Relaxed structures: Cmc21 MoP2(010) on Fm-3m TaN(100)

3 cells of MoP2(010) on 5 of TaN(100), with [100] along [011]; the film is strained by +3.6% and −1.7% in the plane and −0.2% along its normal. The learned potential PET-MAD placed the film on the substrate, for up to three pairs of terminations. DFT then relaxed up to 6 Å on each side of the interface, with the rest of the substrate held and the rest of the film rigid, and the same atoms of each slab alone.

The interface (18 Mo, 30 N, 36 P and 30 Ta atoms), relaxed in r2SCAN+rVV10:
114
Lattice="3.1032 0 0 0 15.5158 0 0 0 43.2" pbc="T T F"
N 2.826 3.003 6.949
N 2.826 6.106 6.949
N 2.826 9.209 6.949
N 2.826 12.312 6.949
N 2.826 15.415 6.949
Ta 1.272 1.448 7.31
Ta 1.272 4.551 7.31
Ta 1.272 7.654 7.31
Ta 1.272 10.757 7.31
Ta 1.272 13.86 7.31
Ta 2.865 3.025 9.235
Ta 2.865 6.128 9.235
Ta 2.865 9.231 9.235
Ta 2.865 12.334 9.235
Ta 2.865 15.437 9.235
N 1.314 1.476 9.486
N 1.314 4.58 9.486
N 1.314 7.683 9.486
N 1.314 10.786 9.486
N 1.314 13.889 9.486
N 2.802 3.011 11.49
N 2.802 6.114 11.49
N 2.802 9.217 11.49
N 2.802 12.32 11.49
N 2.802 15.423 11.49
Ta 1.259 1.462 11.701
Ta 1.259 4.565 11.701
Ta 1.259 7.668 11.701
Ta 1.259 10.771 11.701
Ta 1.259 13.874 11.701
Ta 0.054 3.062 13.673
Ta 0.04 6.118 13.683
Ta 0.034 9.246 13.671
Ta 0.025 12.371 13.671
Ta 0.035 15.468 13.681
N 1.586 1.508 13.941
N 1.576 7.675 13.936
N 1.568 10.812 13.914
N 1.587 4.595 14.001
N 1.57 13.917 13.965
N 3.043 3.027 15.907
N 3.03 9.354 15.9
N 3.035 12.269 15.91
N 3.046 6.191 16.028
N 3.022 15.375 15.962
Ta 1.461 1.472 16.147
Ta 1.464 7.846 16.144
Ta 1.492 4.563 16.224
Ta 1.48 10.8 16.243
Ta 1.466 13.771 16.189
Ta 0.031 0.061 18.103
Ta 0.009 6.009 18.193
N 1.533 7.544 18.23
Ta 3.06 9.084 18.228
Ta 3.083 3.072 18.252
Ta 3.028 12.503 18.251
N 1.561 1.535 18.376
N 1.5 10.794 18.353
N 1.527 14.061 18.376
N 1.548 4.559 18.54
P 3.041 8.073 20.656
P 3.045 2.743 20.776
P 3.032 12.901 20.774
Mo 1.482 1.244 21.945
Mo 1.478 6.513 21.854
Mo 1.477 11.549 22.034
P 3.03 14.773 22.039
P 3.031 4.527 22.057
P 3.028 9.62 22.196
P 3.032 1.878 23.692
P 3.03 7.035 23.665
P 3.028 12.204 23.765
Mo 1.478 3.854 23.906
Mo 1.477 14.159 23.904
Mo 1.476 8.984 23.968
P 3.027 0.224 25.102
P 3.028 5.405 25.103
P 3.026 10.551 25.163
P 1.476 2.818 26.251
P 1.476 7.99 26.251
P 1.476 13.162 26.251
Mo 3.027 1.251 27.416
Mo 3.027 6.423 27.416
Mo 3.027 11.595 27.416
P 1.474 4.468 27.684
P 1.474 9.64 27.684
P 1.474 14.812 27.684
P 1.475 1.882 29.248
P 1.475 7.054 29.248
P 1.475 12.226 29.248
Mo 3.026 3.833 29.514
Mo 3.026 9.005 29.514
Mo 3.026 14.177 29.514
P 1.477 0.232 30.678
P 1.477 5.404 30.678
P 1.477 10.576 30.678
P 3.023 2.793 31.811
P 3.023 7.965 31.811
P 3.023 13.137 31.811
Mo 1.474 1.243 32.983
Mo 1.474 6.415 32.983
Mo 1.474 11.587 32.983
P 3.027 4.447 33.215
P 3.027 9.618 33.215
P 3.027 14.79 33.215
P 3.026 1.865 34.894
Mo 1.474 3.838 34.948
P 3.026 7.037 34.894
Mo 1.474 9.01 34.948
P 3.026 12.209 34.894
Mo 1.474 14.182 34.948
P 3.025 0.12 36.248
P 3.025 5.292 36.248
P 3.025 10.464 36.248

The strained slab of Cmc21 MoP2(010) alone (18 Mo and 36 P atoms), relaxed in r2SCAN+rVV10:
54
Lattice="3.1032 0 0 0 15.5158 0 0 0 28.8" pbc="T T F"
P 2.92 2.767 6.663
P 2.92 7.939 6.663
P 2.92 13.111 6.664
Mo 1.368 1.313 7.88
Mo 1.368 6.485 7.88
Mo 1.368 11.656 7.88
P 2.92 4.508 8.029
P 2.92 9.68 8.029
P 2.92 14.852 8.029
P 2.919 1.908 9.647
P 2.919 7.08 9.647
P 2.919 12.252 9.647
Mo 1.368 3.876 9.865
Mo 1.368 9.048 9.865
Mo 1.368 14.22 9.865
P 2.919 0.267 11.059
P 2.919 5.438 11.059
P 2.919 10.61 11.059
P 1.364 2.865 12.185
P 1.364 8.037 12.185
P 1.364 13.209 12.185
Mo 2.914 1.298 13.35
Mo 2.914 6.47 13.35
Mo 2.914 11.642 13.35
P 1.361 4.515 13.617
P 1.361 9.687 13.617
P 1.361 14.858 13.617
P 1.362 1.929 15.181
P 1.362 7.101 15.181
P 1.362 12.272 15.181
Mo 2.913 3.88 15.447
Mo 2.913 9.052 15.447
Mo 2.913 14.223 15.447
P 1.364 0.279 16.611
P 1.364 5.451 16.611
P 1.364 10.623 16.611
P 2.911 2.84 17.745
P 2.911 8.012 17.745
P 2.911 13.184 17.745
Mo 1.361 1.29 18.917
Mo 1.361 6.461 18.917
Mo 1.361 11.633 18.917
P 2.914 4.493 19.148
P 2.914 9.665 19.148
P 2.914 14.837 19.148
P 2.914 1.912 20.828
P 2.914 7.084 20.828
P 2.914 12.256 20.828
Mo 1.362 3.884 20.881
Mo 1.362 9.056 20.881
Mo 1.362 14.228 20.881
P 2.913 0.167 22.181
P 2.913 5.339 22.181
P 2.913 10.511 22.181
